Relaxed structures from a DFT study of these cases:
- the reaction Al* + Hacnac(g) → Al(acnac)* + H* (on O) (acnac = 4-iminopent-2-en-2-olate) at a top Al atom (originally bonded to 3 O) on bare amorphous Al2O3
- a top Al atom (originally bonded to 3 O) carrying 1 acnac (the surface has 1 H on its O atoms; acnac = 4-iminopent-2-en-2-olate) on bare amorphous Al2O3

They can include metastable forms and reference structures, such as a clean host or a free molecule. Learned potentials proposed many of the starting structures, and made any amorphous part.

A slab (Al36C5H15NO58), relaxed in r2SCAN+rVV10 with the first 52 atoms held:
115
Lattice="10.3634 0 0 -0.0736 10.699 0 0 0 30" pbc="T T F"
H 0.559 4.656 6
H 9.607 0.713 6.199
H 5.632 10.403 6.731
O 0.467 5.129 6.829
O 9.748 10.666 6.761
H 9.216 6.821 7.071
O 5.081 10.394 7.52
H 5.85 3.325 7.611
H 1.074 0.032 7.696
O 8.667 6.339 7.703
O 9.895 2.857 7.856
O 7.309 9.059 7.923
O 7.394 1.112 8.008
O 5.21 2.731 8.013
O 2.407 3.369 8.13
Al 9.449 4.684 8.081
Al 1.776 5.05 8.104
O 2.843 6.349 8.106
Al 8.641 10.293 8.097
O 1.708 0.529 8.281
Al 1.059 2.227 8.485
Al 5.694 1.061 8.626
O 7.882 4.029 8.639
O 9.609 8.793 8.656
Al 8.473 2.212 8.85
Al 5.698 9.097 8.78
Al 8.071 7.672 8.858
O 3.776 9.044 9.201
Al 3.864 3.176 9.336
O 0.419 4.942 9.326
O 9.387 0.712 9.424
Al 3.141 7.388 9.432
O 4.031 1.361 9.509
O 6.329 7.542 9.528
Al 2.936 10.63 9.5
O 5.972 10.427 9.972
Al 6.879 4.149 10.114
O 0.801 2.328 10.245
O 5.134 4.168 10.174
Al 10.305 8.272 10.16
O 1.593 7.613 10.329
O 9.011 7.104 10.36
O 7.605 2.534 10.503
O 2.728 4.054 10.619
Al 0.226 0.58 10.739
O 4.096 6.629 10.674
Al 0.954 4.024 10.781
O 1.936 10.629 10.955
O 7.274 5.504 11.122
Al 5.875 6.843 11.183
O 9.971 9.604 11.252
Al 4.009 4.947 11.604
Al 5.901 10.114 11.676
Al 8.982 6.054 11.774
Al 8.097 1.827 11.987
O 10.149 4.6 12.017
Al 1.839 7.165 12.019
O 6.289 8.394 12.147
O 9.78 1.413 12.168
O 0.101 7.285 12.415
O 7.273 0.357 12.477
O 4.418 10.573 12.546
O 2.456 5.633 12.643
Al 2.541 10.411 12.643
O 4.572 3.498 12.713
O 5.201 5.97 12.657
O 2.585 8.557 12.802
Al 10.232 8.931 13.086
O 2.368 1.568 13.184
O 7.572 2.795 13.409
Al 0.624 1.434 13.469
O 8.516 5.843 13.499
O 0.815 10.396 13.503
Al 5.917 3.253 13.841
Al 6.922 8.328 13.804
O 8.573 9.023 13.817
Al 3.492 2.683 13.861
Al 9.898 4.667 13.902
Al 7.822 10.604 14.127
O 0.005 2.892 14.218
Al 4.849 0.044 14.323
Al 2.32 5.426 14.414
Al 5.068 6.084 14.367
O 4.984 1.816 14.539
Al 2.634 8.405 14.6
O 6.283 9.85 14.583
Al 8.727 2.619 14.854
O 2.983 3.939 14.897
O 6.039 4.658 14.911
O 0.65 5.594 14.888
O 3.479 6.768 14.895
O 6.449 7.076 14.88
O 0.925 8.171 14.852
O 3.406 9.915 14.933
Al 7.644 5.641 15.046
O 8.639 0.968 15.207
O 8.652 4.223 15.418
Al 0.185 7.048 15.997
O 8.745 6.686 16.122
H 8.351 7.445 16.565
H 0.105 0.381 17.181
O 10.119 8.48 17.182
H 1.775 5.478 17.298
N 1.432 6.432 17.302
H 4.158 6.453 17.782
C 0.654 9.158 17.787
C 2.205 7.259 17.992
C 0.305 10.574 18.11
C 1.89 8.618 18.152
H 1.19 0.405 18.602
C 3.469 6.72 18.589
H 2.596 9.25 18.67
H 9.78 10.592 18.746
H 3.263 5.808 19.153
H 3.957 7.441 19.24

A slab (Al36C5H15NO58), relaxed in r2SCAN+rVV10 with the first 52 atoms held:
115
Lattice="10.3634 0 0 -0.0736 10.699 0 0 0 30" pbc="T T F"
H 0.559 4.656 6
H 9.607 0.713 6.199
H 5.632 10.403 6.731
O 0.467 5.129 6.829
O 9.748 10.666 6.761
H 9.216 6.821 7.071
O 5.081 10.394 7.52
H 5.85 3.325 7.611
H 1.074 0.032 7.696
O 8.667 6.339 7.703
O 9.895 2.857 7.856
O 7.309 9.059 7.923
O 7.394 1.112 8.008
O 5.21 2.731 8.013
O 2.407 3.369 8.13
Al 9.449 4.684 8.081
Al 1.776 5.05 8.104
O 2.843 6.349 8.106
Al 8.641 10.293 8.097
O 1.708 0.529 8.281
Al 1.059 2.227 8.485
Al 5.694 1.061 8.626
O 7.882 4.029 8.639
O 9.609 8.793 8.656
Al 8.473 2.212 8.85
Al 5.698 9.097 8.78
Al 8.071 7.672 8.858
O 3.776 9.044 9.201
Al 3.864 3.176 9.336
O 0.419 4.942 9.326
O 9.387 0.712 9.424
Al 3.141 7.388 9.432
O 4.031 1.361 9.509
O 6.329 7.542 9.528
Al 2.936 10.63 9.5
O 5.972 10.427 9.972
Al 6.879 4.149 10.114
O 0.801 2.328 10.245
O 5.134 4.168 10.174
Al 10.305 8.272 10.16
O 1.593 7.613 10.329
O 9.011 7.104 10.36
O 7.605 2.534 10.503
O 2.728 4.054 10.619
Al 0.226 0.58 10.739
O 4.096 6.629 10.674
Al 0.954 4.024 10.781
O 1.936 10.629 10.955
O 7.274 5.504 11.122
Al 5.875 6.843 11.183
O 9.971 9.604 11.252
Al 4.009 4.947 11.604
Al 5.892 10.115 11.676
Al 8.97 6.043 11.774
Al 8.097 1.828 11.99
O 10.15 4.607 12.008
Al 1.835 7.173 12.04
O 6.287 8.395 12.143
O 9.778 1.388 12.173
O 0.101 7.318 12.449
O 7.26 0.362 12.476
O 4.41 10.565 12.544
O 2.461 5.635 12.64
O 4.563 3.492 12.712
O 5.213 5.961 12.653
Al 2.534 10.381 12.668
O 2.577 8.539 12.857
Al 10.147 8.982 12.982
O 2.356 1.529 13.212
O 7.573 2.797 13.408
Al 0.609 1.398 13.495
O 8.521 5.828 13.494
O 0.789 10.349 13.522
Al 5.914 3.254 13.839
Al 6.91 8.332 13.805
O 8.553 9.039 13.798
Al 3.484 2.668 13.859
Al 9.908 4.659 13.896
Al 7.8 10.615 14.132
O -0.001 2.878 14.205
Al 4.847 0.048 14.321
Al 2.342 5.426 14.417
Al 5.097 6.073 14.367
O 4.988 1.815 14.533
O 6.273 9.849 14.586
Al 2.668 8.386 14.67
Al 8.726 2.621 14.858
O 2.975 3.919 14.896
O 6.061 4.651 14.912
O 0.666 5.577 14.86
O 3.526 6.74 14.902
O 6.473 7.071 14.878
O 3.414 9.924 14.938
Al 7.672 5.648 15.055
O 8.636 0.969 15.203
O 1.057 8.118 15.155
O 8.67 4.223 15.424
O 8.787 6.686 16.119
Al 0.264 6.92 16.135
H 8.41 7.425 16.606
H 1.69 5.03 17.164
N 1.407 5.986 17.354
O 10.251 8.153 17.535
H 3.882 5.329 18.073
H 0.447 10.674 18.148
C 2.157 6.577 18.27
C 0.758 8.595 18.358
C 1.907 7.887 18.709
C 3.297 5.804 18.863
C 0.471 9.937 18.955
H 2.587 8.327 19.424
H 9.841 9.929 19.407
H 2.908 5.008 19.502
H 3.948 6.436 19.463
H 1.21 10.234 19.696

A slab (Al36C5H15NO58), relaxed in r2SCAN+rVV10 with the first 52 atoms held:
115
Lattice="10.3634 0 0 -0.0736 10.699 0 0 0 30" pbc="T T F"
H 0.559 4.656 6
H 9.607 0.713 6.199
H 5.632 10.403 6.731
O 0.467 5.129 6.829
O 9.748 10.666 6.761
H 9.216 6.821 7.071
O 5.081 10.394 7.52
H 5.85 3.325 7.611
H 1.074 0.032 7.696
O 8.667 6.339 7.703
O 9.895 2.857 7.856
O 7.309 9.059 7.923
O 7.394 1.112 8.008
O 5.21 2.731 8.013
O 2.407 3.369 8.13
Al 9.449 4.684 8.081
Al 1.776 5.05 8.104
O 2.843 6.349 8.106
Al 8.641 10.293 8.097
O 1.708 0.529 8.281
Al 1.059 2.227 8.485
Al 5.694 1.061 8.626
O 7.882 4.029 8.639
O 9.609 8.793 8.656
Al 8.473 2.212 8.85
Al 5.698 9.097 8.78
Al 8.071 7.672 8.858
O 3.776 9.044 9.201
Al 3.864 3.176 9.336
O 0.419 4.942 9.326
O 9.387 0.712 9.424
Al 3.141 7.388 9.432
O 4.031 1.361 9.509
O 6.329 7.542 9.528
Al 2.936 10.63 9.5
O 5.972 10.427 9.972
Al 6.879 4.149 10.114
O 0.801 2.328 10.245
O 5.134 4.168 10.174
Al 10.305 8.272 10.16
O 1.593 7.613 10.329
O 9.011 7.104 10.36
O 7.605 2.534 10.503
O 2.728 4.054 10.619
Al 0.226 0.58 10.739
O 4.096 6.629 10.674
Al 0.954 4.024 10.781
O 1.936 10.629 10.955
O 7.274 5.504 11.122
Al 5.875 6.843 11.183
O 9.971 9.604 11.252
Al 4.009 4.947 11.604
Al 5.905 10.109 11.674
Al 8.986 6.055 11.775
Al 8.102 1.828 11.983
O 10.148 4.596 12.022
Al 1.842 7.157 12.018
O 6.3 8.392 12.148
O 9.784 1.416 12.169
O 0.1 7.282 12.399
O 7.282 0.353 12.466
O 4.424 10.572 12.547
Al 2.547 10.415 12.633
O 4.588 3.493 12.704
O 2.457 5.632 12.661
O 5.2 5.973 12.66
O 2.603 8.559 12.779
Al 10.251 8.926 13.089
O 2.38 1.57 13.17
O 7.579 2.777 13.417
Al 0.639 1.442 13.459
O 8.519 5.849 13.504
O 0.824 10.406 13.494
Al 3.502 2.685 13.85
Al 5.924 3.246 13.842
Al 6.931 8.321 13.807
O 8.586 9.024 13.833
Al 9.902 4.669 13.914
Al 7.823 10.608 14.111
O 0.014 2.888 14.224
Al 4.852 0.04 14.324
Al 2.311 5.426 14.447
Al 5.063 6.078 14.37
O 4.989 1.811 14.537
Al 2.653 8.398 14.57
O 6.29 9.849 14.578
O 0.93 8.179 14.775
Al 8.738 2.606 14.859
O 2.993 3.936 14.883
O 6.04 4.653 14.908
O 0.637 5.622 14.895
O 3.478 6.772 14.904
O 6.449 7.07 14.881
O 3.413 9.904 14.939
Al 7.64 5.63 15.042
O 8.638 0.95 15.222
O 8.651 4.213 15.411
Al 0.168 7.112 15.96
O 8.742 6.678 16.131
H 8.311 7.364 16.648
H 9.503 9.464 16.66
N 10.125 8.757 17.047
O 1.312 6.553 17.24
H 1.409 0.577 17.821
H 10.005 0.48 17.887
C 0.596 9.288 17.902
H 3.782 6.172 18.001
C 1.957 7.24 18.134
C 0.565 0.04 18.263
C 1.66 8.541 18.474
C 3.086 6.501 18.777
H 2.286 9.032 19.206
H 0.625 0.181 19.344
H 2.697 5.598 19.251
H 3.611 7.105 19.514

A slab (Al36C5H15NO58), relaxed in r2SCAN+rVV10 with the first 52 atoms held:
115
Lattice="10.3634 0 0 -0.0736 10.699 0 0 0 30" pbc="T T F"
H 0.559 4.656 6
H 9.607 0.713 6.199
H 5.632 10.403 6.731
O 0.467 5.129 6.829
O 9.748 10.666 6.761
H 9.216 6.821 7.071
O 5.081 10.394 7.52
H 5.85 3.325 7.611
H 1.074 0.032 7.696
O 8.667 6.339 7.703
O 9.895 2.857 7.856
O 7.309 9.059 7.923
O 7.394 1.112 8.008
O 5.21 2.731 8.013
O 2.407 3.369 8.13
Al 9.449 4.684 8.081
Al 1.776 5.05 8.104
O 2.843 6.349 8.106
Al 8.641 10.293 8.097
O 1.708 0.529 8.281
Al 1.059 2.227 8.485
Al 5.694 1.061 8.626
O 7.882 4.029 8.639
O 9.609 8.793 8.656
Al 8.473 2.212 8.85
Al 5.698 9.097 8.78
Al 8.071 7.672 8.858
O 3.776 9.044 9.201
Al 3.864 3.176 9.336
O 0.419 4.942 9.326
O 9.387 0.712 9.424
Al 3.141 7.388 9.432
O 4.031 1.361 9.509
O 6.329 7.542 9.528
Al 2.936 10.63 9.5
O 5.972 10.427 9.972
Al 6.879 4.149 10.114
O 0.801 2.328 10.245
O 5.134 4.168 10.174
Al 10.305 8.272 10.16
O 1.593 7.613 10.329
O 9.011 7.104 10.36
O 7.605 2.534 10.503
O 2.728 4.054 10.619
Al 0.226 0.58 10.739
O 4.096 6.629 10.674
Al 0.954 4.024 10.781
O 1.936 10.629 10.955
O 7.274 5.504 11.122
Al 5.875 6.843 11.183
O 9.971 9.604 11.252
Al 4.009 4.947 11.604
Al 5.857 10.142 11.678
Al 8.987 6.056 11.77
Al 8.08 1.856 12.007
O 10.162 4.594 12.012
Al 1.813 7.169 12.035
O 6.253 8.418 12.132
O 9.76 1.437 12.162
O 0.066 7.265 12.405
O 7.207 0.409 12.503
O 2.459 5.619 12.605
O 4.361 10.537 12.567
O 4.582 3.496 12.708
O 5.218 5.963 12.652
Al 2.478 10.378 12.666
O 2.468 8.539 12.924
O 2.34 1.567 13.165
Al 10.211 8.908 13.157
O 7.58 2.848 13.436
Al 0.597 1.459 13.463
O 8.543 5.788 13.503
O 0.761 10.428 13.511
Al 3.499 2.646 13.825
Al 6.864 8.38 13.781
O 8.506 9.072 13.827
Al 5.91 3.266 13.86
Al 9.951 4.674 13.866
O 10.335 2.911 14.24
Al 7.752 10.657 14.154
Al 4.775 0.025 14.343
Al 2.414 5.374 14.361
Al 5.096 6.1 14.357
O 4.978 1.798 14.526
O 6.223 9.861 14.607
O 0.752 5.587 14.834
O 3.496 6.736 14.844
O 0.647 8.248 14.798
Al 2.465 8.413 14.792
Al 8.699 2.682 14.908
O 2.994 3.877 14.883
O 6.064 4.68 14.92
O 6.477 7.098 14.859
O 3.329 9.92 14.988
Al 7.683 5.68 15.053
O 8.537 1.028 15.253
O 8.68 4.284 15.543
Al 0.306 6.936 15.942
H 8.478 7.795 15.873
O 8.812 6.904 16.022
O 1.978 7.749 16.665
H 4.656 8.022 16.932
H 9.928 5.208 17.586
N 0.329 5.877 17.557
C 2.752 7.438 17.676
C 4.012 8.223 17.794
H 3.783 9.29 17.759
C 1.237 5.67 18.472
C 2.415 6.456 18.57
H 4.552 7.983 18.708
H 1.756 3.735 19.171
H 0.057 4.153 19.443
C 1.074 4.544 19.447
H 3.097 6.246 19.381
H 1.338 4.858 20.457
